Relaxed structures: F-43m ZnSe(110) on Ibam SiSe2(110)

6 cells of ZnSe(110) on 4 of SiSe2(110), with [001] along [1-10]; the film is strained by +0.6% and −2.3% in the plane and +0.4% along its normal. The learned potential PET-MAD placed the film on the substrate, for up to three pairs of terminations. DFT then relaxed up to 6 Å on each side of the interface, with the rest of the substrate held and the rest of the film rigid, and the same atoms of each slab alone.

The interface (124 Se, 32 Si and 60 Zn atoms), relaxed in r2SCAN+rVV10:
216
Lattice="0 11.3601 0 -11.7015 0 0 0 0 53.76" pbc="T T F"
Se -5.868 3.573 7.34
Se -0.018 3.573 7.34
Se -8.794 9.253 7.34
Se -2.943 9.253 7.34
Se -8.796 5.561 8.679
Se -2.945 5.561 8.679
Se -5.87 11.241 8.679
Se -0.019 11.241 8.679
Si -10.257 3.853 9.063
Si -7.332 3.853 9.062
Si -4.407 3.853 9.063
Si -1.481 3.853 9.062
Si -10.257 9.533 9.062
Si -7.332 9.533 9.063
Si -4.406 9.533 9.062
Si -1.481 9.533 9.063
Se -8.797 2.138 9.415
Se -2.946 2.138 9.415
Se -5.871 7.819 9.415
Se -0.021 7.819 9.415
Se -5.869 4.134 10.791
Se -0.018 4.134 10.791
Se -8.794 9.814 10.791
Se -2.943 9.814 10.791
Se -5.851 0.337 12.46
Se 0 0.337 12.46
Se -8.776 6.017 12.46
Se -2.925 6.017 12.46
Se -8.776 2.368 13.725
Se -2.925 2.368 13.725
Se -5.851 8.048 13.725
Se 0 8.048 13.725
Si -10.239 0.674 14.181
Si -7.314 0.674 14.181
Si -4.388 0.674 14.181
Si -1.463 0.674 14.181
Si -10.239 6.354 14.181
Si -7.314 6.354 14.181
Si -4.388 6.354 14.181
Si -1.463 6.354 14.181
Se -5.851 4.661 14.637
Se 0 4.661 14.637
Se -8.776 10.341 14.637
Se -2.925 10.341 14.637
Se -5.851 1.011 15.902
Se 0 1.011 15.902
Se -8.776 6.691 15.902
Se -2.925 6.691 15.902
Se -8.776 2.84 17.559
Se -2.925 2.84 17.559
Se -5.851 8.52 17.559
Se 0 8.52 17.559
Se -5.851 4.871 18.824
Se 0 4.871 18.824
Se -8.776 10.551 18.824
Se -2.925 10.551 18.824
Si -10.239 3.177 19.28
Si -7.314 3.177 19.28
Si -4.388 3.177 19.28
Si -1.463 3.177 19.28
Si -10.239 8.857 19.28
Si -7.314 8.857 19.28
Si -4.388 8.857 19.28
Si -1.463 8.857 19.28
Se -5.851 1.484 19.736
Se 0 1.484 19.736
Se -8.776 7.164 19.736
Se -2.925 7.164 19.736
Se -8.776 3.514 21.001
Se -2.925 3.514 21.001
Se -5.851 9.194 21.001
Se 0 9.194 21.001
Se -5.75 5.371 22.723
Se -8.861 11.042 22.677
Se -0.265 5.304 22.81
Se -2.708 10.957 22.784
Se -8.886 7.248 23.838
Se -5.75 1.57 23.855
Si -7.403 5.574 24.28
Si -7.242 11.256 24.27
Se -11.659 1.662 24.37
Si -10.305 5.54 24.351
Si -4.338 11.213 24.356
Se -2.991 7.36 24.472
Se -8.829 3.824 24.598
Si -4.497 5.647 24.625
Se -5.822 9.507 24.619
Si -10.149 11.316 24.554
Si -1.39 11.266 24.63
Si -1.548 5.604 24.684
Se -3.053 3.942 25.129
Se -11.583 9.605 25.059
Se -8.517 0.262 26.111
Se -3.029 0.225 26.207
Se -11.576 5.913 26.226
Se -6.166 5.945 26.151
Se -5.321 2.723 28.066
Se -1.371 2.774 28.127
Se -9.235 2.938 28.128
Se -9.198 8.406 28.061
Se -1.444 8.472 28.134
Se -5.275 8.602 28.128
Zn -11.208 4.153 28.591
Zn -3.318 9.838 28.594
Zn -3.366 3.915 28.673
Zn -7.206 4.033 28.652
Zn -11.147 9.602 28.685
Zn -7.303 9.688 28.672
Zn -9.227 1.615 30.15
Se -11.129 0.073 30.231
Zn -5.315 1.53 30.173
Zn -1.367 1.552 30.206
Se -3.378 5.746 30.225
Zn -9.201 7.208 30.168
Zn -1.446 7.236 30.205
Zn -5.279 7.286 30.157
Se -7.295 0.111 30.257
Se -3.336 0.127 30.307
Se -11.181 5.806 30.303
Se -7.219 5.795 30.261
Se -9.203 2.924 32.233
Se -5.311 2.908 32.222
Se -1.403 2.924 32.24
Se -9.201 8.587 32.22
Se -5.308 8.603 32.234
Se -1.407 8.604 32.241
Zn -11.153 4.365 32.273
Zn -7.248 4.376 32.26
Zn -3.366 4.371 32.257
Zn -3.358 10.044 32.275
Zn -11.144 10.05 32.259
Zn -7.264 10.055 32.26
Se -11.156 0.093 34.247
Se -7.256 0.093 34.247
Se -3.355 0.093 34.247
Zn -9.206 1.538 34.247
Zn -5.306 1.538 34.247
Zn -1.405 1.538 34.247
Se -11.156 5.773 34.247
Se -7.256 5.773 34.247
Se -3.355 5.773 34.247
Zn -9.206 7.219 34.247
Zn -5.306 7.219 34.247
Zn -1.405 7.219 34.247
Se -9.206 2.933 36.251
Se -5.306 2.933 36.251
Se -1.405 2.933 36.251
Zn -11.156 4.379 36.251
Zn -7.256 4.379 36.251
Zn -3.355 4.379 36.251
Se -9.206 8.613 36.251
Se -5.306 8.613 36.251
Se -1.405 8.613 36.251
Zn -11.156 10.059 36.251
Zn -7.256 10.059 36.251
Zn -3.355 10.059 36.251
Se -11.156 0.093 38.255
Se -7.256 0.093 38.255
Se -3.355 0.093 38.255
Zn -9.206 1.538 38.255
Zn -5.306 1.538 38.255
Zn -1.405 1.538 38.255
Se -11.156 5.773 38.255
Se -7.256 5.773 38.255
Se -3.355 5.773 38.255
Zn -9.206 7.219 38.255
Zn -5.306 7.219 38.255
Zn -1.405 7.219 38.255
Se -9.206 2.933 40.259
Se -5.306 2.933 40.259
Se -1.405 2.933 40.259
Zn -11.156 4.379 40.259
Zn -7.256 4.379 40.259
Zn -3.355 4.379 40.259
Se -9.206 8.613 40.259
Se -5.306 8.613 40.259
Se -1.405 8.613 40.259
Zn -11.156 10.059 40.259
Zn -7.256 10.059 40.259
Zn -3.355 10.059 40.259
Zn -9.205 1.526 42.232
Zn -5.304 1.526 42.232
Zn -1.404 1.526 42.232
Zn -9.205 7.206 42.232
Zn -5.304 7.206 42.232
Zn -1.404 7.206 42.232
Se -11.156 0.074 42.28
Se -7.256 0.074 42.28
Se -3.355 0.074 42.28
Se -11.156 5.753 42.28
Se -7.256 5.753 42.28
Se -3.355 5.753 42.28
Se -9.207 2.94 44.232
Se -5.307 2.94 44.232
Se -1.406 2.94 44.232
Se -9.207 8.62 44.232
Se -5.307 8.62 44.232
Se -1.406 8.62 44.232
Zn -11.156 4.395 44.349
Zn -7.256 4.395 44.349
Zn -3.355 4.395 44.349
Zn -11.156 10.075 44.349
Zn -7.256 10.075 44.349
Zn -3.355 10.075 44.349
Zn -9.211 1.126 45.773
Zn -5.311 1.126 45.773
Zn -1.41 1.126 45.773
Zn -9.211 6.806 45.773
Zn -5.311 6.806 45.773
Zn -1.41 6.806 45.773
Se -11.16 5.65 46.426
Se -7.26 5.65 46.426
Se -3.359 5.65 46.426
Se -11.16 11.33 46.426
Se -7.26 11.33 46.426
Se -3.359 11.33 46.426

The strained slab of F-43m ZnSe(110) alone (60 Se and 60 Zn atoms), relaxed in r2SCAN+rVV10:
120
Lattice="0 11.3601 0 -11.7015 0 0 0 0 32" pbc="T T F"
Se -9.208 2.806 6.827
Se -5.309 2.805 6.825
Se -1.407 2.806 6.827
Se -9.209 8.485 6.827
Se -5.307 8.484 6.826
Se -1.408 8.484 6.825
Zn -11.16 3.965 7.476
Zn -7.26 3.965 7.476
Zn -3.36 3.964 7.477
Zn -11.161 9.644 7.477
Zn -7.259 9.643 7.479
Zn -3.359 9.644 7.477
Zn -9.204 1.553 8.906
Zn -5.304 1.553 8.906
Zn -1.403 1.553 8.906
Zn -9.204 7.232 8.906
Zn -5.303 7.232 8.906
Zn -1.403 7.233 8.906
Se -11.156 0.096 9.021
Se -7.256 0.097 9.021
Se -3.355 0.097 9.021
Se -11.156 5.776 9.021
Se -7.255 5.776 9.021
Se -3.354 5.777 9.021
Se -9.205 2.913 10.974
Se -5.305 2.912 10.974
Se -1.404 2.913 10.974
Zn -11.154 4.365 11.023
Zn -7.253 4.366 11.023
Zn -3.353 4.365 11.023
Se -9.206 8.592 10.974
Se -5.305 8.592 10.973
Se -1.404 8.593 10.974
Zn -11.154 10.046 11.023
Zn -7.254 10.045 11.023
Zn -3.353 10.046 11.022
Se -11.156 0.095 12.996
Se -7.256 0.095 12.996
Se -3.355 0.095 12.996
Zn -9.206 1.541 12.996
Zn -5.306 1.541 12.996
Zn -1.405 1.541 12.996
Se -11.156 5.775 12.996
Se -7.256 5.775 12.996
Se -3.355 5.775 12.996
Zn -9.206 7.221 12.996
Zn -5.306 7.221 12.996
Zn -1.405 7.221 12.996
Se -9.206 2.935 15
Se -5.305 2.935 15
Se -1.405 2.935 15
Zn -11.156 4.381 15
Zn -7.256 4.381 15
Zn -3.355 4.381 15
Se -9.206 8.615 15
Se -5.305 8.615 15
Se -1.405 8.615 15
Zn -11.156 10.061 15
Zn -7.256 10.061 15
Zn -3.355 10.061 15
Se -11.156 0.095 17.004
Se -7.256 0.095 17.004
Se -3.355 0.095 17.004
Zn -9.206 1.541 17.004
Zn -5.306 1.541 17.004
Zn -1.405 1.541 17.004
Se -11.156 5.775 17.004
Se -7.256 5.775 17.004
Se -3.355 5.775 17.004
Zn -9.206 7.221 17.004
Zn -5.306 7.221 17.004
Zn -1.405 7.221 17.004
Se -9.206 2.935 19.008
Se -5.305 2.935 19.008
Se -1.405 2.935 19.008
Zn -11.156 4.381 19.008
Zn -7.256 4.381 19.008
Zn -3.355 4.381 19.008
Se -9.206 8.615 19.008
Se -5.305 8.615 19.008
Se -1.405 8.615 19.008
Zn -11.156 10.061 19.008
Zn -7.256 10.061 19.008
Zn -3.355 10.061 19.008
Se -11.156 0.076 21.029
Se -7.255 0.076 21.029
Se -3.355 0.076 21.029
Zn -9.205 1.528 20.981
Zn -5.304 1.528 20.981
Zn -1.404 1.528 20.981
Se -11.156 5.756 21.029
Se -7.255 5.756 21.029
Se -3.355 5.756 21.029
Zn -9.205 7.208 20.981
Zn -5.304 7.208 20.981
Zn -1.404 7.208 20.981
Se -9.207 2.942 22.981
Se -5.306 2.942 22.981
Se -1.406 2.942 22.981
Se -9.207 8.622 22.981
Se -5.306 8.622 22.981
Se -1.406 8.622 22.981
Zn -11.156 4.397 23.098
Zn -7.256 4.397 23.098
Zn -3.355 4.397 23.098
Zn -11.156 10.077 23.098
Zn -7.256 10.077 23.098
Zn -3.355 10.077 23.098
Zn -9.211 1.128 24.522
Zn -5.311 1.128 24.522
Zn -1.41 1.128 24.522
Zn -9.211 6.808 24.522
Zn -5.311 6.808 24.522
Zn -1.41 6.808 24.522
Se -11.16 5.652 25.175
Se -7.26 5.652 25.175
Se -3.359 5.652 25.175
Se -11.16 11.332 25.175
Se -7.26 11.332 25.175
Se -3.359 11.332 25.175
